Computed properties of Sr3Sb2O4Te2 (R-3m)

Sr3Sb2O4Te2 was derived from Sr3Bi2S4Te2 (R-3m; itself a constructed crystal) by replacing S by O, then replacing Bi by Sb.

The geometry is from rVV10 (our DFT code, 420 eV cutoff) under symmetry constraints. Single-point runs followed with the hybrid HSE06+D3(BJ) (our DFT code) and the hybrid HISS+SOC (our DFT code).

Computing times, on virtual CPUs of a shared AMD EPYC server
Method | k-points | One run
rVV10 (our DFT code) | 10×10×10 | 2.5 min on 1 CPU
r2SCAN+D3(BJ) (VASP) | 10×10×10 | not given
TASK (VASP) | 10×10×10 | not given
HISS+SOC (our DFT code) | 6×6×6 | 2.9 min on 16 CPUs
HSE06+D3(BJ) (our DFT code) | 10×10×10 | 72 s on 16 CPUs
One run is the wall time to compute the 11-atom cell from scratch, at fixed geometry with those k-points, plus any analysis of its bands, orbitals and charges, which differs between methods.

A machine-learned potential finds that this structure, once disturbed, distorts and gains at least 19 meV per atom. HISS is a doubly range-separated hybrid on PBE, with exact exchange only at middle range. The geometry comes from the rVV10 functional, which tends to make lattice constants too large, by up to about 3%.

Band gap (eV): rVV10 gives 1.07, HSE06+D3(BJ) gives 1.64, HISS+SOC gives 1.45
Formation energy (eV/atom): rVV10 gives −1.744
Volume per atom (Å³): rVV10 gives 21.79
Harmonic-mean electron mass (m_e): rVV10 gives 0.462, HSE06+D3(BJ) gives 0.448
Harmonic-mean hole mass (m_e): rVV10 gives 0.25, HSE06+D3(BJ) gives 0.27

In rVV10 the gap is indirect; the valence edge is mainly Te p and Sb p.

At 0 K, rVV10 finds a vibration that is very soft or unstable.

The crystal is trigonal (R-3m). Its primitive cell in extended XYZ format, in Å:
11
Lattice="-1.9229 3.3306 0 1.9229 3.3306 0 -1.9229 -1.1102 -18.7157" pbc="T T T"
O 0 2.22 -14.431
O -1.923 3.331 -4.285
O -1.923 1.11 -17.266
O 0 4.441 -1.45
Sr 0 0 0
Sr 0 2.22 -2.905
Sr -1.923 3.331 -15.811
Te 0 2.22 -7.675
Te -1.923 3.331 -11.041
Sb -1.923 1.11 -12.961
Sb 0 4.441 -5.755